Relaxed structures: P-3m1 MgCl2(0001) on Fddd Sc2S3(001)

10 cells of MgCl2(0001) on 3 of Sc2S3(001), with [1-100] along [110]; the film is strained by +1.8% and −0.1% in the plane and −0.3% along its normal. The learned potential PET-MAD placed the film on the substrate, for up to three pairs of terminations. DFT then relaxed up to 6 Å on each side of the interface, with the rest of the substrate held and the rest of the film rigid, and the same atoms of each slab alone.

The interface (80 Cl, 40 Mg, 72 S and 48 Sc atoms), relaxed in r2SCAN+rVV10:
240
Lattice="6.3706 0 0 -0.1016 18.0543 0 0 0 57.6" pbc="T T F"
S 2.259 1.589 7.196
S 6.2 4.431 7.192
S 4.348 7.607 7.196
S 1.919 10.449 7.192
S 0.067 13.625 7.196
S 4.008 16.467 7.192
Sc 4.229 3.014 7.457
Sc 6.319 9.032 7.457
Sc 2.038 15.05 7.457
Sc 1.042 3.011 8.932
Sc 3.132 9.029 8.932
Sc 5.221 15.047 8.932
Sc 3.185 0.003 8.969
Sc 5.274 6.021 8.969
Sc 0.994 12.039 8.969
S 5.282 1.504 9.062
S 3.172 4.516 9.062
S 1.001 7.522 9.062
S 5.262 10.534 9.062
S 3.091 13.54 9.062
S 0.981 16.552 9.062
S 2.132 1.573 10.797
S 6.33 4.447 10.797
S 4.221 7.591 10.797
S 2.049 10.466 10.797
S -0.06 13.609 10.797
S 4.138 16.484 10.797
Sc 4.229 3.01 10.912
Sc 6.319 9.028 10.912
Sc 2.038 15.046 10.912
S 5.3 1.571 12.733
Sc 1.045 3.009 12.674
S 3.16 4.447 12.733
S 1.019 7.589 12.733
Sc 3.135 9.027 12.674
S 5.25 10.465 12.733
S 3.109 13.607 12.733
Sc 5.224 15.045 12.674
S 0.969 16.483 12.733
Sc 0 0 14.466
S 2.082 1.552 14.519
S 0.008 4.466 14.519
Sc 2.09 6.018 14.466
S 4.171 7.57 14.519
S 2.098 10.485 14.519
Sc 4.179 12.036 14.466
S 6.261 13.588 14.519
S 4.187 16.503 14.519
Sc 4.23 3.009 14.572
Sc -0.051 9.027 14.572
Sc 2.039 15.045 14.572
S 5.363 1.483 16.306
S 3.097 4.535 16.306
S 1.082 7.501 16.306
S 5.187 10.554 16.306
S 3.172 13.519 16.306
S 0.906 16.572 16.306
Sc 1.045 3.009 16.365
Sc 3.135 9.027 16.365
Sc 5.224 15.045 16.365
Sc 0 0 18.187
S 2.052 1.526 18.246
S 0.037 4.492 18.246
Sc 2.09 6.018 18.187
S 4.142 7.545 18.246
S 2.127 10.51 18.246
Sc 4.179 12.036 18.187
S 6.232 13.563 18.246
S 4.217 16.528 18.246
Sc 3.185 0 19.98
S 5.334 1.457 20.033
S 3.126 4.561 20.033
Sc 5.275 6.018 19.98
S 1.053 7.476 20.033
S 5.216 10.579 20.033
Sc 0.994 12.036 19.98
S 3.143 13.494 20.033
S 0.935 16.597 20.033
Sc 1.045 3.009 20.086
Sc 3.135 9.027 20.086
Sc 5.224 15.045 20.086
S 2.115 1.438 21.819
S -0.025 4.58 21.819
S 4.205 7.456 21.819
S 2.064 10.598 21.819
S -0.076 13.474 21.819
S 4.154 16.616 21.819
Sc 0 0 21.878
Sc 2.09 6.018 21.878
Sc 4.179 12.036 21.878
Sc 3.179 -0.001 23.64
Sc 5.277 6.019 23.648
Sc 1.001 12.039 23.636
S 5.282 1.439 23.738
S 3.174 4.582 23.746
S 1.009 7.456 23.744
S 5.269 10.596 23.733
S 3.101 13.481 23.731
S 0.978 16.611 23.734
S 2.123 1.496 25.504
S 6.325 4.528 25.524
S 4.234 7.508 25.526
S 2.057 10.542 25.497
S -0.037 13.526 25.508
S 4.113 16.568 25.516
Sc 4.23 3.008 25.556
Sc 2.095 6.023 25.61
Sc -0.049 9.031 25.554
Sc 4.197 12.048 25.587
Sc 2.041 15.046 25.555
Sc 6.251 18.04 25.593
Sc 3.146 0.011 27.148
Sc 1.028 12.029 27.134
Sc 5.285 6.018 27.171
S 5.154 1.41 27.305
S 3.301 4.583 27.318
S 0.889 7.467 27.319
S 5.394 10.627 27.302
S 3.003 13.479 27.309
S 1.078 16.603 27.314
Cl 2.303 0.57 30.226
Cl 2.147 11.326 30.213
Cl 5.397 13.157 30.224
Cl 5.402 5.938 30.298
Cl 2.172 15.006 30.29
Cl 5.316 16.806 30.258
Cl 5.435 2.409 30.41
Cl 2.194 4.147 30.436
Cl 2.239 7.731 30.393
Cl 5.383 9.498 30.386
Mg 0.115 0.537 31.622
Mg 0.054 11.36 31.648
Mg 3.24 13.181 31.552
Mg 0.049 14.981 31.596
Mg 3.318 2.356 31.72
Mg 3.269 5.946 31.744
Mg 0.109 7.761 31.721
Mg 3.273 9.534 31.701
Mg 3.234 16.774 31.656
Mg 0.123 4.128 31.793
Cl 4.373 0.512 33.026
Cl 4.285 11.405 32.974
Cl 1.133 13.17 32.96
Cl 4.317 14.953 32.972
Cl 1.095 16.799 32.97
Cl 1.205 2.268 33.073
Cl 4.361 4.169 33.107
Cl 1.133 5.965 33.107
Cl 4.359 7.733 33.089
Cl 1.161 9.599 33.052
Cl 2.288 0.539 36.126
Cl 5.463 2.345 36.126
Cl 2.268 4.15 36.126
Cl 5.443 5.956 36.126
Cl 2.248 7.761 36.126
Cl 5.423 9.566 36.126
Cl 2.227 11.372 36.126
Cl 5.402 13.177 36.126
Cl 2.207 14.983 36.126
Cl 5.382 16.788 36.126
Mg 0.167 0.541 37.482
Mg 3.342 2.346 37.482
Mg 0.147 4.152 37.482
Mg 3.322 5.957 37.482
Mg 0.127 7.763 37.482
Mg 3.302 9.568 37.482
Mg 0.106 11.373 37.482
Mg 3.281 13.179 37.482
Mg 0.086 14.984 37.482
Mg 3.261 16.79 37.482
Cl 4.416 0.541 38.838
Cl 1.22 2.347 38.838
Cl 4.395 4.152 38.838
Cl 1.2 5.957 38.838
Cl 4.375 7.763 38.838
Cl 1.179 9.568 38.838
Cl 4.355 11.374 38.838
Cl 1.159 13.179 38.838
Cl 4.334 14.985 38.838
Cl 1.139 16.79 38.838
Cl 2.288 0.539 41.952
Cl 5.463 2.345 41.952
Cl 2.268 4.15 41.952
Cl 5.443 5.956 41.952
Cl 2.248 7.761 41.952
Cl 5.423 9.566 41.952
Cl 2.227 11.372 41.952
Cl 5.402 13.177 41.952
Cl 2.207 14.983 41.952
Cl 5.382 16.788 41.952
Mg 0.167 0.541 43.308
Mg 3.342 2.346 43.308
Mg 0.147 4.152 43.308
Mg 3.322 5.957 43.308
Mg 0.127 7.763 43.308
Mg 3.302 9.568 43.308
Mg 0.106 11.373 43.308
Mg 3.281 13.179 43.308
Mg 0.086 14.984 43.308
Mg 3.261 16.79 43.308
Cl 4.416 0.541 44.664
Cl 1.22 2.347 44.664
Cl 4.395 4.152 44.664
Cl 1.2 5.957 44.664
Cl 4.375 7.763 44.664
Cl 1.179 9.568 44.664
Cl 4.355 11.374 44.664
Cl 1.159 13.179 44.664
Cl 4.334 14.985 44.664
Cl 1.139 16.79 44.664
Cl 2.307 0.545 47.752
Cl 5.482 2.35 47.752
Cl 2.286 4.156 47.752
Cl 5.462 5.961 47.752
Cl 2.266 7.767 47.752
Cl 5.441 9.572 47.752
Cl 2.246 11.378 47.752
Cl 5.421 13.183 47.752
Cl 2.225 14.988 47.752
Cl 5.401 16.794 47.752
Mg 0.184 0.547 49.106
Mg 3.359 2.352 49.106
Mg 0.164 4.158 49.106
Mg 3.339 5.963 49.106
Mg 0.144 7.769 49.106
Mg 3.319 9.574 49.106
Mg 0.123 11.379 49.106
Mg 3.298 13.185 49.106
Mg 0.103 14.99 49.106
Mg 3.278 16.796 49.106
Cl 4.435 0.548 50.473
Cl 1.24 2.353 50.473
Cl 4.415 4.159 50.473
Cl 1.219 5.964 50.473
Cl 4.394 7.77 50.473
Cl 1.199 9.575 50.473
Cl 4.374 11.381 50.473
Cl 1.179 13.186 50.473
Cl 4.354 14.992 50.473
Cl 1.158 16.797 50.473

The strained slab of P-3m1 MgCl2(0001) alone (80 Cl and 40 Mg atoms), relaxed in r2SCAN+rVV10:
120
Lattice="6.3706 0 0 -0.1016 18.0543 0 0 0 33.6" pbc="T T F"
Cl 2.272 0.536 6.729
Cl 5.448 2.342 6.729
Cl 2.252 4.15 6.731
Cl 5.426 5.954 6.729
Cl 2.231 7.76 6.729
Cl 5.408 9.566 6.729
Cl 2.212 11.372 6.73
Cl 5.386 13.174 6.729
Cl 2.188 14.982 6.728
Cl 5.364 16.785 6.728
Mg 0.148 0.538 8.093
Mg 3.324 2.345 8.093
Mg 0.128 4.151 8.092
Mg 3.305 5.957 8.094
Mg 0.109 7.763 8.093
Mg 3.285 9.569 8.093
Mg 0.088 11.372 8.095
Mg 3.264 13.18 8.094
Mg 0.072 14.982 8.091
Mg 3.243 16.79 8.093
Cl 4.401 0.54 9.448
Cl 1.205 2.346 9.445
Cl 4.38 4.151 9.446
Cl 1.185 5.957 9.446
Cl 4.361 7.763 9.447
Cl 1.166 9.568 9.446
Cl 4.34 11.376 9.445
Cl 1.146 13.178 9.449
Cl 4.32 14.985 9.448
Cl 1.123 16.789 9.446
Cl 2.309 0.546 12.525
Cl 5.484 2.351 12.525
Cl 2.289 4.157 12.525
Cl 5.464 5.962 12.525
Cl 2.269 7.768 12.525
Cl 5.444 9.573 12.525
Cl 2.248 11.379 12.525
Cl 5.424 13.184 12.525
Cl 2.228 14.989 12.525
Cl 5.403 16.795 12.525
Mg 0.188 0.547 13.881
Mg 3.363 2.353 13.881
Mg 0.168 4.158 13.881
Mg 3.343 5.964 13.881
Mg 0.148 7.769 13.881
Mg 3.323 9.575 13.881
Mg 0.127 11.38 13.881
Mg 3.303 13.185 13.881
Mg 0.107 14.991 13.881
Mg 3.282 16.796 13.881
Cl 4.437 0.548 15.237
Cl 1.241 2.353 15.237
Cl 4.416 4.159 15.237
Cl 1.221 5.964 15.237
Cl 4.396 7.769 15.237
Cl 1.201 9.575 15.237
Cl 4.376 11.38 15.237
Cl 1.18 13.186 15.237
Cl 4.355 14.991 15.237
Cl 1.16 16.797 15.237
Cl 2.309 0.546 18.351
Cl 5.484 2.351 18.351
Cl 2.289 4.157 18.351
Cl 5.464 5.962 18.351
Cl 2.269 7.768 18.351
Cl 5.444 9.573 18.351
Cl 2.248 11.379 18.351
Cl 5.424 13.184 18.351
Cl 2.228 14.989 18.351
Cl 5.403 16.795 18.351
Mg 0.188 0.547 19.707
Mg 3.363 2.353 19.707
Mg 0.168 4.158 19.707
Mg 3.343 5.964 19.707
Mg 0.148 7.769 19.707
Mg 3.323 9.575 19.707
Mg 0.127 11.38 19.707
Mg 3.303 13.185 19.707
Mg 0.107 14.991 19.707
Mg 3.282 16.796 19.707
Cl 4.437 0.548 21.063
Cl 1.241 2.353 21.063
Cl 4.416 4.159 21.063
Cl 1.221 5.964 21.063
Cl 4.396 7.769 21.063
Cl 1.201 9.575 21.063
Cl 4.376 11.38 21.063
Cl 1.18 13.186 21.063
Cl 4.355 14.991 21.063
Cl 1.16 16.797 21.063
Cl 2.328 0.552 24.151
Cl 5.503 2.357 24.151
Cl 2.308 4.162 24.151
Cl 5.483 5.968 24.151
Cl 2.287 7.773 24.151
Cl 5.462 9.579 24.151
Cl 2.267 11.384 24.151
Cl 5.442 13.19 24.151
Cl 2.247 14.995 24.151
Cl 5.422 16.8 24.151
Mg 0.205 0.553 25.505
Mg 3.38 2.359 25.505
Mg 0.185 4.164 25.505
Mg 3.36 5.97 25.505
Mg 0.165 7.775 25.505
Mg 3.34 9.581 25.505
Mg 0.144 11.386 25.505
Mg 3.319 13.191 25.505
Mg 0.124 14.997 25.505
Mg 3.299 16.802 25.505
Cl 4.456 0.555 26.872
Cl 1.261 2.36 26.872
Cl 4.436 4.165 26.872
Cl 1.24 5.971 26.872
Cl 4.415 7.776 26.872
Cl 1.22 9.582 26.872
Cl 4.395 11.387 26.872
Cl 1.2 13.193 26.872
Cl 4.375 14.998 26.872
Cl 1.179 16.803 26.872
